Relaxed point defects in Bi4SiSe7 (P-3m1)

Each is one defect in a periodic cell, named by the atoms that it adds and removes. Nearby atoms may have rearranged, and its site needn't be the most stable one. Unless it was free, the lattice is the bulk crystal's, which may come from another functional.

One interstitial Cu atom (Bi28CuSe49Si7, atomic moments summing to 0.6 μB), loosely relaxed in r2SCAN+rVV10:
85
Lattice="8.185 7.0884 0 10.2313 -3.5442 0 2.0463 3.5442 -22.798" pbc="T T T"
Si 6.124 3.821 -22.781
Si 14.392 3.706 -22.66
Si 12.342 6.91 -22.655
Si 16.202 7.075 -22.584
Cu 12.243 -0.031 -21.429
Se 8.157 4.722 -21.369
Se 12.349 4.779 -21.28
Se 16.292 4.789 -21.294
Se 14.313 8.186 -21.273
Se 10.107 1.211 -21.202
Se 4.155 4.807 -21.192
Se 10.198 8.143 -21.199
Bi 4.092 2.37 -19.26
Bi 14.302 5.909 -19.281
Bi 8.186 2.328 -19.234
Bi 12.214 2.361 -19.212
Bi 6.074 5.909 -19.213
Bi 10.212 5.934 -19.204
Bi 18.385 5.894 -19.206
Se 12.247 -0.009 -17.669
Se 14.286 3.533 -17.669
Se 6.073 3.569 -17.674
Se 12.232 7.074 -17.675
Se 10.17 3.51 -17.641
Se 8.186 7.084 -17.64
Se 16.339 7.105 -17.649
Se 6.157 1.191 -14.911
Se 10.262 1.175 -14.9
Se 14.345 1.187 -14.902
Se 8.203 4.722 -14.903
Se 12.298 4.722 -14.91
Se 16.396 4.727 -14.909
Se 10.258 8.275 -14.904
Bi 4.101 2.365 -13.32
Bi 8.195 2.36 -13.326
Bi 12.285 2.366 -13.313
Bi 6.142 5.911 -13.317
Bi 10.238 5.908 -13.322
Bi 14.331 5.909 -13.326
Bi 18.426 5.905 -13.315
Se 8.181 -0.006 -11.382
Se 12.278 -0.004 -11.379
Se 6.148 3.541 -11.377
Se 10.232 3.547 -11.38
Se 14.333 3.549 -11.383
Se 8.193 7.085 -11.381
Se 12.281 7.092 -11.383
Bi 2.042 1.176 -9.44
Bi 6.138 1.176 -9.438
Bi 10.23 1.176 -9.449
Bi 14.325 1.176 -9.446
Bi 8.183 4.722 -9.433
Bi 12.277 4.724 -9.447
Bi 16.372 4.724 -9.438
Se 4.072 2.358 -7.852
Se 12.26 2.361 -7.871
Se 10.223 5.901 -7.851
Se 14.314 5.896 -7.854
Se 10.217 -1.176 -7.847
Se 8.169 2.362 -7.849
Se 6.114 5.903 -7.848
Se 4.182 -0.03 -5.084
Se 8.225 0.054 -5.065
Se 12.34 0.06 -5.087
Se 6.128 3.519 -5.089
Se 10.335 3.536 -5.091
Se 14.304 3.524 -5.073
Se 8.226 7.097 -5.11
Bi 2.109 1.184 -3.571
Bi 8.19 4.701 -3.575
Bi 10.287 1.176 -3.534
Bi 14.367 1.208 -3.512
Bi 12.278 4.725 -3.513
Bi 16.384 4.762 -3.548
Bi 6.154 1.177 -3.413
Se 10.246 -1.28 -1.615
Se 16.522 2.368 -1.603
Se 10.158 6 -1.608
Se 6.194 -1.14 -1.476
Se 4.112 2.329 -1.461
Se 8.184 2.358 -1.465
Se 12.286 2.349 -1.438
Si 8.208 7.102 -0.829
Si 7.928 -0.078 -0.012
Si 6.358 3.443 -0.03

One interstitial Cu atom (Bi28CuSe49Si7, charge +2, atomic moments summing to 0.7 μB), loosely relaxed in r2SCAN+rVV10:
85
Lattice="8.185 7.0884 0 10.2313 -3.5442 0 2.0463 3.5442 -22.798" pbc="T T T"
Si 16.713 6.864 -22.678
Si 12.384 7.46 -22.721
Si 2.153 3.482 -22.541
Cu 15.354 2.937 -22.294
Se 12.174 4.746 -21.366
Se 10.255 1.011 -21.297
Se 8.177 4.667 -21.32
Se 14.281 8.305 -21.304
Se 10.349 8.406 -21.292
Se 4.045 4.628 -21.186
Se 16.484 4.782 -21.218
Bi 14.369 5.884 -19.381
Bi 12.361 2.34 -19.285
Bi 8.228 2.364 -19.276
Bi 4.149 2.325 -19.205
Bi 10.192 5.919 -19.153
Bi 18.482 5.942 -19.191
Bi 6.177 5.868 -19.146
Se 10.211 3.535 -17.695
Se 14.332 3.553 -17.693
Se 12.276 7.012 -17.682
Se 16.327 7.06 -17.725
Se 12.313 0.048 -17.638
Se 6.206 3.52 -17.632
Se 8.186 7.06 -17.59
Se 6.169 1.152 -14.928
Se 10.253 1.159 -14.93
Se 4.136 4.709 -14.925
Se 8.224 4.699 -14.908
Se 12.305 4.7 -14.927
Se 16.403 4.7 -14.922
Se 10.27 8.249 -14.926
Bi 4.117 2.342 -13.337
Bi 8.202 2.334 -13.329
Bi 12.294 2.341 -13.341
Bi 6.162 5.885 -13.327
Bi 10.252 5.886 -13.331
Bi 14.337 5.886 -13.339
Bi 18.442 5.887 -13.339
Se 8.198 -0.027 -11.393
Se 12.292 -0.02 -11.391
Se 6.149 3.516 -11.387
Se 10.241 3.516 -11.397
Se 14.332 3.517 -11.393
Se 8.201 7.071 -11.387
Se 12.296 7.067 -11.391
Bi 2.06 1.158 -9.454
Bi 8.193 4.702 -9.454
Bi 12.281 4.698 -9.452
Bi 6.145 1.154 -9.447
Bi 10.237 1.153 -9.448
Bi 14.337 1.153 -9.441
Bi 16.374 4.697 -9.449
Se 10.224 -1.21 -7.865
Se 4.093 2.336 -7.854
Se 8.179 2.341 -7.862
Se 12.272 2.338 -7.856
Se 6.14 5.886 -7.86
Se 10.218 5.89 -7.873
Se 14.303 5.877 -7.866
Se 8.188 -0.066 -5.188
Se 10.262 3.591 -5.176
Se 4.035 0.014 -5.109
Se 12.316 -0.025 -5.111
Se 14.36 3.524 -5.107
Se 6.187 3.593 -5.067
Se 8.238 7.115 -5.059
Bi 10.227 1.186 -3.657
Bi 6.192 1.162 -3.564
Bi 16.326 4.692 -3.612
Bi 12.251 4.8 -3.582
Bi 2.063 1.261 -3.467
Bi 8.246 4.741 -3.536
Bi 14.349 1.154 -3.445
Se 6.137 -1.128 -1.503
Se 10.19 -0.993 -1.508
Se 16.385 2.248 -1.488
Se 4.264 2.336 -1.53
Se 8.089 2.316 -1.531
Se 12.137 2.301 -1.52
Se 10.349 5.896 -1.485
Si 11.498 0.454 -0.28
Si 6.22 3.46 -0.235
Si 4.302 -0.152 -0.074
Si 7.933 0.202 -0.065

One interstitial Na atom (Bi28NaSe49Si7, charge +1), loosely relaxed in r2SCAN+rVV10:
85
Lattice="8.185 7.0884 0 10.2313 -3.5442 0 2.0463 3.5442 -22.798" pbc="T T T"
Se 10.207 1.179 -21.377
Se 4.07 4.736 -21.37
Se 8.161 4.714 -21.369
Se 12.273 4.687 -21.383
Se 16.327 4.711 -21.367
Se 10.174 8.273 -21.378
Se 14.313 8.283 -21.379
Bi 6.117 5.897 -19.679
Bi 12.243 2.335 -19.398
Bi 4.027 2.355 -19.381
Bi 8.192 2.354 -19.392
Bi 10.228 5.863 -19.369
Bi 14.332 5.926 -19.362
Bi 18.393 5.926 -19.404
Se 6.09 3.478 -17.875
Se 14.24 3.566 -17.86
Se 8.203 7.107 -17.886
Se 12.232 -0.009 -17.771
Se 10.19 3.535 -17.768
Se 12.238 7.083 -17.787
Se 16.336 7.083 -17.766
Na 6.131 5.894 -16.358
Se 6.167 1.183 -14.906
Se 10.259 1.19 -14.896
Se 12.301 4.739 -14.907
Se 10.267 8.281 -14.903
Se 14.327 1.186 -14.782
Se 8.221 4.72 -14.804
Se 16.406 4.747 -14.799
Bi 4.108 2.335 -13.292
Bi 8.191 2.333 -13.29
Bi 12.251 2.4 -13.283
Bi 10.274 5.932 -13.298
Bi 14.313 5.929 -13.3
Bi 18.47 5.937 -13.291
Bi 6.151 5.916 -13.049
Se 8.193 -0.008 -11.349
Se 12.299 0.01 -11.349
Se 6.149 3.531 -11.33
Se 10.225 3.561 -11.345
Se 14.317 3.562 -11.332
Se 8.21 7.1 -11.33
Se 12.288 7.089 -11.341
Bi 2.068 1.201 -9.385
Bi 6.155 1.159 -9.382
Bi 10.238 1.185 -9.424
Bi 14.322 1.188 -9.385
Bi 8.192 4.723 -9.378
Bi 12.259 4.732 -9.383
Bi 16.382 4.737 -9.378
Se 10.235 -1.168 -7.816
Se 4.088 2.366 -7.808
Se 8.179 2.354 -7.816
Se 12.258 2.367 -7.817
Se 6.125 5.91 -7.805
Se 10.22 5.918 -7.804
Se 14.309 5.904 -7.801
Se 4.116 0.012 -5.072
Se 8.208 -0.012 -5.079
Se 12.31 -0.009 -5.069
Se 6.154 3.528 -5.078
Se 10.248 3.534 -5.099
Se 14.35 3.528 -5.074
Se 8.219 7.091 -5.067
Bi 2.067 1.179 -3.471
Bi 6.144 1.195 -3.481
Bi 10.224 1.179 -3.493
Bi 14.32 1.164 -3.489
Bi 8.205 4.72 -3.494
Bi 12.275 4.717 -3.499
Bi 16.378 4.722 -3.488
Se 6.12 -1.224 -1.498
Se 10.221 -1.165 -1.505
Se 4.122 2.344 -1.51
Se 16.416 2.344 -1.496
Se 8.212 2.351 -1.492
Se 12.277 2.386 -1.493
Se 10.228 5.871 -1.499
Si 4.09 -0.017 -0.054
Si 8.355 -0.009 -0.058
Si 6.155 3.537 -0.055
Si 10.25 3.555 -0.082
Si 14.226 3.686 -0.054
Si 12.259 0.019 -0.022
Si 8.062 6.946 -0.045

One interstitial Na atom (Bi28NaSe49Si7, charge -1), relaxed in r2SCAN+rVV10:
85
Lattice="8.185 7.0884 0 10.2313 -3.5442 0 2.0463 3.5442 -22.798" pbc="T T T"
Si 12.351 0.133 -22.692
Si 10.072 3.617 -22.661
Si 16.406 6.936 -22.691
Na 6.137 5.911 -21.715
Se 12.252 4.743 -21.461
Se 14.296 8.239 -21.462
Se 10.217 1.173 -21.42
Se 10.261 8.276 -21.42
Se 3.768 4.617 -21.229
Se 8.458 4.56 -21.162
Se 16.384 5.066 -21.181
Bi 8.186 2.292 -19.328
Bi 4.098 2.401 -19.276
Bi 12.196 2.373 -19.335
Bi 10.278 5.917 -19.259
Bi 18.443 5.927 -19.325
Bi 14.291 5.951 -19.252
Bi 6.063 5.898 -18.025
Se 12.326 0.106 -17.698
Se 10.079 3.517 -17.706
Se 16.41 6.973 -17.687
Se 12.273 7.172 -17.664
Se 6.16 3.109 -17.61
Se 13.883 3.766 -17.616
Se 8.485 7.243 -17.642
Se 6.171 1.154 -14.878
Se 10.252 1.18 -14.926
Se 4.142 4.747 -14.936
Se 8.186 4.745 -14.926
Se 16.379 4.717 -14.916
Se 12.272 4.751 -14.885
Se 10.276 8.298 -14.899
Bi 4.101 2.373 -13.323
Bi 8.199 2.373 -13.334
Bi 12.284 2.358 -13.346
Bi 6.146 5.913 -13.339
Bi 10.233 5.912 -13.324
Bi 14.332 5.914 -13.3
Bi 18.416 5.909 -13.341
Se 8.191 0.005 -11.389
Se 12.275 0.001 -11.397
Se 6.154 3.542 -11.377
Se 14.314 3.531 -11.374
Se 10.239 3.55 -11.388
Se 8.182 7.099 -11.375
Se 12.27 7.09 -11.38
Bi 8.18 4.72 -9.452
Bi 16.365 4.72 -9.453
Bi 2.034 1.181 -9.446
Bi 6.129 1.171 -9.446
Bi 10.23 1.176 -9.442
Bi 14.327 1.176 -9.448
Bi 12.274 4.726 -9.438
Se 10.205 -1.18 -7.859
Se 4.076 2.356 -7.856
Se 8.162 2.357 -7.865
Se 12.269 2.35 -7.856
Se 6.116 5.904 -7.865
Se 10.208 5.914 -7.855
Se 14.309 5.898 -7.86
Se 8.21 -0.046 -5.159
Se 10.252 3.53 -5.208
Se 6.168 3.563 -5.152
Se 14.376 3.571 -5.158
Se 8.159 7.094 -5.172
Se 4.14 0.007 -5.141
Se 12.287 -0.019 -5.139
Bi 10.236 1.172 -3.63
Bi 8.185 4.728 -3.641
Bi 12.296 4.736 -3.623
Bi 16.378 4.72 -3.649
Bi 14.364 1.132 -3.48
Bi 2.079 1.23 -3.494
Bi 6.098 1.182 -3.48
Se 4.091 2.355 -1.776
Se 6.045 -1.14 -1.6
Se 10.32 -1.128 -1.587
Se 16.382 2.231 -1.583
Se 12.214 2.299 -1.562
Se 10.341 5.858 -1.552
Se 8.191 2.46 -1.547
Si 4.107 -0.44 -0.239
Si 11.879 0.188 -0.226
Si 6.527 3.772 -0.214
Si 10.255 3.545 -0.096

One interstitial O atom (Bi28OSe49Si7, charge -2), loosely relaxed in r2SCAN+rVV10:
85
Lattice="8.185 7.0884 0 10.2313 -3.5442 0 2.0463 3.5442 -22.798" pbc="T T T"
Si 10.324 3.999 -22.78
Si 12.109 0.344 -22.743
Si 8.199 7.221 -22.66
Si 6.145 3.52 -21.976
Se 14.293 8.018 -21.503
Se 10.166 1.186 -21.356
Se 3.728 4.81 -21.448
Se 8.467 4.942 -21.396
Se 16.427 4.568 -21.275
Se 12.193 4.771 -21.321
Se 10.179 8.336 -21.298
O 6.138 3.624 -20.334
Bi 18.431 5.945 -19.48
Bi 12.174 2.446 -19.377
Bi 10.282 6.065 -19.374
Bi 14.358 5.92 -19.346
Bi 4.195 2.505 -19.244
Bi 6.151 5.887 -19.2
Bi 8.063 2.518 -19.139
Se 12.258 0.027 -17.788
Se 14.244 3.549 -17.751
Se 16.325 7.11 -17.778
Se 12.356 7.164 -17.763
Se 10.165 3.612 -17.715
Se 8.172 7.133 -17.743
Se 6.103 3.562 -17.396
Se 6.163 1.141 -14.908
Se 10.242 1.167 -14.943
Se 14.326 1.165 -14.917
Se 8.212 4.719 -14.909
Se 12.301 4.717 -14.925
Se 16.386 4.696 -14.936
Se 10.262 8.252 -14.936
Bi 18.422 5.89 -13.363
Bi 4.096 2.345 -13.334
Bi 8.196 2.343 -13.331
Bi 12.274 2.347 -13.345
Bi 6.143 5.893 -13.329
Bi 10.242 5.896 -13.336
Bi 14.333 5.881 -13.331
Se 8.19 -0.026 -11.39
Se 12.275 -0.026 -11.4
Se 6.139 3.521 -11.389
Se 10.225 3.529 -11.386
Se 14.31 3.504 -11.384
Se 8.172 7.073 -11.395
Se 12.281 7.065 -11.378
Bi 2.043 1.161 -9.431
Bi 6.133 1.153 -9.435
Bi 10.225 1.161 -9.434
Bi 14.32 1.155 -9.424
Bi 8.18 4.703 -9.431
Bi 12.268 4.7 -9.423
Bi 16.356 4.696 -9.429
Se 10.196 -1.204 -7.856
Se 8.164 2.337 -7.851
Se 4.072 2.328 -7.848
Se 12.257 2.328 -7.839
Se 6.122 5.871 -7.842
Se 10.211 5.888 -7.847
Se 14.297 5.883 -7.846
Se 12.271 -0.068 -5.116
Se 4.116 0.003 -5.086
Se 8.141 -0.003 -5.095
Se 6.143 3.463 -5.087
Se 10.208 3.531 -5.149
Se 14.399 3.552 -5.14
Se 8.238 7.053 -5.106
Bi 10.225 1.214 -3.583
Bi 2.071 1.194 -3.459
Bi 6.142 1.202 -3.473
Bi 14.374 1.151 -3.511
Bi 16.337 4.704 -3.5
Bi 8.255 4.796 -3.477
Bi 12.31 4.751 -3.521
Se 6.132 -1.362 -1.593
Se 10.303 -1.126 -1.557
Se 8.214 2.331 -1.591
Se 12.27 2.34 -1.59
Se 16.285 2.349 -1.613
Se 3.998 2.448 -1.551
Se 10.248 5.758 -1.603
Si 14.372 3.645 -0.251
Si 12.303 -0.114 -0.203
Si 10.49 3.63 -0.217

One interstitial O atom (Bi28OSe49Si7), loosely relaxed in r2SCAN+rVV10:
85
Lattice="8.185 7.0884 0 10.2313 -3.5442 0 2.0463 3.5442 -22.798" pbc="T T T"
Si 8.406 6.768 -22.775
Si 16.329 7.234 -22.549
Si 14.879 3.525 -22.437
Si 5.653 4.335 -22.328
Se 3.077 4.207 -21.862
O 5.239 5.779 -21.451
Se 10.001 1.239 -21.286
Se 10.143 8.047 -21.338
Se 14.365 8.207 -21.275
Se 12.383 4.737 -21.195
Se 8.29 4.829 -21.232
Se 16.48 5.005 -21.243
Bi 8.146 2.316 -19.365
Bi 4.071 2.361 -19.349
Bi 12.289 2.377 -19.273
Bi 10.36 5.773 -19.267
Bi 14.32 5.96 -19.345
Bi 18.464 5.995 -19.184
Bi 6.317 6.068 -19.168
Se 6.018 3.619 -17.797
Se 12.35 0.042 -17.676
Se 10.28 3.484 -17.701
Se 14.289 3.546 -17.737
Se 12.305 7.201 -17.727
Se 16.411 7.157 -17.677
Se 8.306 7.185 -17.624
Se 6.168 1.246 -14.941
Se 10.274 1.227 -14.928
Se 14.352 1.231 -14.927
Se 8.208 4.772 -14.95
Se 12.306 4.777 -14.942
Se 16.396 4.777 -14.948
Se 10.272 8.328 -14.918
Bi 8.202 2.411 -13.354
Bi 10.249 5.95 -13.356
Bi 6.147 5.961 -13.356
Bi 14.335 5.962 -13.361
Bi 4.114 2.418 -13.336
Bi 12.296 2.415 -13.343
Bi 18.425 5.956 -13.344
Se 8.183 0.047 -11.412
Se 12.285 0.054 -11.405
Se 6.157 3.597 -11.407
Se 10.237 3.591 -11.405
Se 14.337 3.602 -11.409
Se 8.185 7.132 -11.407
Se 12.279 7.124 -11.412
Bi 2.042 1.221 -9.468
Bi 6.134 1.22 -9.466
Bi 10.23 1.219 -9.465
Bi 14.325 1.222 -9.464
Bi 8.189 4.77 -9.454
Bi 12.274 4.765 -9.46
Bi 16.367 4.77 -9.451
Se 10.22 -1.132 -7.872
Se 4.073 2.403 -7.888
Se 8.164 2.398 -7.878
Se 12.256 2.392 -7.884
Se 16.358 2.407 -7.872
Se 10.224 5.958 -7.874
Se 14.298 5.952 -7.873
Se 6.097 3.505 -5.18
Se 14.328 3.481 -5.164
Se 10.272 3.58 -5.161
Se 12.349 -0.063 -5.058
Se 8.194 -0.019 -5.1
Se 8.249 7.121 -5.068
Se 4.08 0.01 -5.05
Bi 14.351 1.126 -3.628
Bi 12.344 4.586 -3.62
Bi 8.2 4.667 -3.638
Bi 6.144 1.107 -3.507
Bi 10.252 1.115 -3.474
Bi 16.424 4.779 -3.45
Bi 2.039 1.116 -3.421
Se 10.091 -1.079 -1.655
Se 12.226 2.384 -1.581
Se 10.169 5.627 -1.588
Se 6.231 -1.12 -1.531
Se 8.227 2.308 -1.513
Se 4.142 2.37 -1.523
Se 16.646 2.459 -1.365
Si 8.12 -0.214 -0.236
Si 8.37 6.053 -0.22
Si 10.441 3.186 -0.115

One interstitial O atom (Bi28OSe49Si7, charge +2), loosely relaxed in r2SCAN+rVV10:
85
Lattice="8.185 7.0884 0 10.2313 -3.5442 0 2.0463 3.5442 -22.798" pbc="T T T"
Si 14.381 3.944 -22.692
Si 12.636 6.928 -22.63
Si 16.446 7.043 -22.424
Si 5.896 3.987 -22.259
Se 3.291 4.278 -21.87
Se 8.825 4.417 -21.74
Se 16.324 4.802 -21.258
Se 10.292 8.047 -21.322
Se 12.509 4.843 -21.229
Se 14.369 8.176 -21.245
Se 9.999 1.07 -21.125
O 6.007 4.812 -20.875
Bi 12.212 2.33 -19.269
Bi 4.088 2.403 -19.34
Bi 18.423 5.94 -19.256
Bi 8.184 2.308 -19.223
Bi 14.336 5.908 -19.214
Bi 10.277 5.862 -19.082
Bi 6.115 5.944 -18.945
Se 12.273 0.015 -17.723
Se 12.26 7.19 -17.698
Se 6.009 3.506 -17.613
Se 10.248 3.488 -17.643
Se 14.094 3.534 -17.614
Se 16.433 7.15 -17.631
Se 8.344 7.095 -17.548
Se 6.161 1.193 -14.897
Se 10.268 1.205 -14.893
Se 14.328 1.198 -14.897
Se 8.202 4.73 -14.904
Se 16.392 4.743 -14.918
Se 12.277 4.763 -14.892
Se 10.257 8.298 -14.885
Bi 4.101 2.386 -13.308
Bi 8.195 2.378 -13.309
Bi 12.284 2.389 -13.305
Bi 6.137 5.924 -13.327
Bi 10.228 5.931 -13.308
Bi 14.326 5.929 -13.317
Bi 18.422 5.933 -13.317
Se 8.179 0.012 -11.368
Se 12.277 0.027 -11.375
Se 6.144 3.561 -11.384
Se 10.229 3.565 -11.373
Se 14.332 3.568 -11.365
Se 8.159 7.112 -11.376
Se 12.277 7.098 -11.385
Bi 2.031 1.196 -9.464
Bi 8.175 4.738 -9.455
Bi 6.119 1.195 -9.447
Bi 10.225 1.196 -9.442
Bi 14.324 1.198 -9.439
Bi 12.268 4.739 -9.44
Bi 16.362 4.75 -9.419
Se 10.232 -1.153 -7.853
Se 4.05 2.373 -7.867
Se 8.152 2.374 -7.862
Se 12.264 2.367 -7.858
Se 16.364 2.39 -7.852
Se 10.2 5.924 -7.882
Se 14.28 5.94 -7.837
Se 10.257 3.546 -5.259
Se 6.076 3.587 -5.262
Se 14.387 3.551 -5.173
Se 3.921 0.009 -5.141
Se 8.255 0.01 -5.148
Se 8.3 7.212 -5.106
Se 12.365 -0.064 -4.96
Bi 12.302 4.648 -3.8
Bi 8.196 4.804 -3.756
Bi 6.075 1.226 -3.714
Bi 14.394 1.111 -3.502
Bi 10.25 1.186 -3.549
Bi 16.346 4.817 -3.51
Bi 2.082 1.093 -3.361
Se 6.156 -1.112 -1.696
Se 8.076 2.343 -1.697
Se 4.26 2.422 -1.572
Se 10.176 5.565 -1.631
Se 12.275 2.31 -1.464
Se 9.815 -0.833 -1.334
Se 16.721 2.468 -1.322
Si 7.833 0.182 -0.832
Si 8.468 6.108 -0.164
Si 6.229 3.185 -0.116

One interstitial O atom (Bi28OSe49Si7, charge -1, atomic moments summing to 0.6 μB), loosely relaxed in r2SCAN+rVV10:
85
Lattice="8.185 7.0884 0 10.2313 -3.5442 0 2.0463 3.5442 -22.798" pbc="T T T"
Si 12.079 0.384 -22.751
Si 10.319 4.03 -22.777
Si 8.162 7.283 -22.608
Si 6.151 3.506 -22.01
Se 8.415 5.09 -21.457
Se 14.351 7.981 -21.508
Se 10.145 1.193 -21.361
Se 3.718 4.784 -21.439
Se 16.453 4.573 -21.305
Se 12.182 4.78 -21.295
Se 10.129 8.324 -21.315
O 6.158 3.607 -20.379
Bi 18.441 5.953 -19.454
Bi 12.172 2.458 -19.361
Bi 10.26 6.066 -19.37
Bi 14.34 5.935 -19.3
Bi 4.208 2.52 -19.231
Bi 6.157 5.88 -19.169
Bi 8.056 2.482 -19.081
Se 12.261 0.015 -17.784
Se 14.251 3.546 -17.734
Se 10.157 3.609 -17.694
Se 8.159 7.148 -17.722
Se 16.332 7.112 -17.735
Se 12.342 7.159 -17.75
Se 6.095 3.569 -17.362
Se 6.156 1.133 -14.908
Se 10.242 1.155 -14.944
Se 14.323 1.162 -14.909
Se 8.209 4.711 -14.914
Se 12.298 4.71 -14.923
Se 16.377 4.697 -14.93
Se 10.25 8.244 -14.942
Bi 18.42 5.885 -13.364
Bi 4.093 2.337 -13.342
Bi 8.189 2.336 -13.341
Bi 12.27 2.342 -13.345
Bi 6.143 5.887 -13.334
Bi 10.238 5.89 -13.343
Bi 14.329 5.879 -13.332
Se 8.19 -0.028 -11.396
Se 12.272 -0.034 -11.403
Se 6.134 3.518 -11.402
Se 10.222 3.513 -11.399
Se 14.309 3.503 -11.394
Se 8.178 7.065 -11.403
Se 12.271 7.06 -11.39
Bi 6.125 1.151 -9.452
Bi 14.314 1.15 -9.437
Bi 2.037 1.154 -9.441
Bi 10.221 1.152 -9.439
Bi 8.181 4.695 -9.448
Bi 12.265 4.696 -9.442
Bi 16.358 4.694 -9.445
Se 10.195 -1.216 -7.858
Se 4.065 2.32 -7.864
Se 8.158 2.33 -7.87
Se 12.255 2.327 -7.854
Se 6.127 5.869 -7.859
Se 10.209 5.877 -7.857
Se 14.294 5.882 -7.87
Se 10.221 3.509 -5.154
Se 14.422 3.544 -5.162
Se 12.264 -0.077 -5.124
Se 4.12 0.002 -5.098
Se 8.116 0.024 -5.099
Se 6.156 3.466 -5.077
Se 8.273 7.065 -5.083
Bi 10.221 1.213 -3.598
Bi 2.095 1.18 -3.479
Bi 6.138 1.21 -3.468
Bi 14.372 1.155 -3.53
Bi 12.326 4.735 -3.545
Bi 16.337 4.722 -3.518
Bi 8.279 4.791 -3.454
Se 6.145 -1.387 -1.59
Se 16.294 2.341 -1.62
Se 8.204 2.351 -1.581
Se 12.259 2.352 -1.586
Se 10.288 5.746 -1.604
Se 10.288 -1.16 -1.519
Se 4.058 2.517 -1.481
Si 12.302 -0.133 -0.169
Si 10.535 3.629 -0.238
Si 14.4 3.65 -0.239

One interstitial O atom (Bi28OSe49Si7, charge +1, atomic moments summing to 0.6 μB), loosely relaxed in r2SCAN+rVV10:
85
Lattice="8.185 7.0884 0 10.2313 -3.5442 0 2.0463 3.5442 -22.798" pbc="T T T"
Si 8.411 6.763 -22.749
Si 16.352 7.3 -22.592
Si 14.884 3.788 -22.365
Si 5.381 4.455 -22.283
Se 2.934 4.214 -21.867
Se 12.705 4.584 -21.37
O 4.995 5.943 -21.442
Se 10.15 8.009 -21.361
Se 9.977 1.238 -21.28
Se 16.54 5.048 -21.263
Se 14.36 8.197 -21.287
Se 8.274 4.858 -21.177
Bi 8.15 2.335 -19.364
Bi 4.112 2.37 -19.354
Bi 14.377 5.977 -19.304
Bi 12.352 2.411 -19.179
Bi 10.332 5.775 -19.232
Bi 18.531 6.045 -19.169
Bi 6.31 6.065 -19.204
Se 6.019 3.643 -17.789
Se 10.275 3.488 -17.684
Se 14.319 3.582 -17.668
Se 8.371 7.119 -17.67
Se 16.45 7.146 -17.668
Se 12.346 7.214 -17.742
Se 12.382 0.046 -17.643
Se 8.218 4.753 -14.951
Se 16.417 4.763 -14.952
Se 6.18 1.233 -14.946
Se 10.289 1.221 -14.928
Se 14.363 1.223 -14.921
Se 12.31 4.768 -14.947
Se 10.287 8.307 -14.928
Bi 8.212 2.396 -13.353
Bi 6.162 5.949 -13.351
Bi 10.26 5.937 -13.355
Bi 14.346 5.952 -13.37
Bi 4.127 2.405 -13.34
Bi 12.309 2.409 -13.338
Bi 18.445 5.947 -13.347
Se 8.195 0.026 -11.419
Se 12.295 0.041 -11.409
Se 6.166 3.578 -11.412
Se 10.243 3.579 -11.407
Se 14.35 3.595 -11.414
Se 8.198 7.124 -11.408
Se 12.292 7.112 -11.419
Bi 2.051 1.209 -9.469
Bi 6.145 1.207 -9.469
Bi 10.234 1.209 -9.469
Bi 14.336 1.212 -9.473
Bi 8.199 4.757 -9.458
Bi 12.282 4.754 -9.468
Bi 16.375 4.757 -9.453
Se 10.226 -1.144 -7.873
Se 4.084 2.391 -7.893
Se 8.166 2.39 -7.877
Se 12.263 2.378 -7.893
Se 16.364 2.391 -7.877
Se 10.231 5.946 -7.881
Se 14.306 5.936 -7.877
Se 6.092 3.479 -5.156
Se 14.318 3.462 -5.183
Se 10.26 3.56 -5.181
Se 12.32 -0.072 -5.083
Se 4.073 0.001 -5.055
Se 8.136 0.006 -5.057
Se 8.198 7.107 -5.089
Bi 12.322 4.597 -3.679
Bi 14.323 1.11 -3.645
Bi 8.197 4.65 -3.636
Bi 1.992 1.114 -3.464
Bi 6.106 1.133 -3.458
Bi 10.228 1.111 -3.473
Bi 16.399 4.75 -3.476
Se 10.066 -1.087 -1.67
Se 10.198 5.618 -1.566
Se 6.214 -1.133 -1.491
Se 8.2 2.304 -1.525
Se 12.268 2.34 -1.548
Se 3.937 2.42 -1.451
Se 16.641 2.444 -1.385
Si 8.118 -0.234 -0.268
Si 8.365 6.014 -0.247
Si 10.531 3.21 -0.101
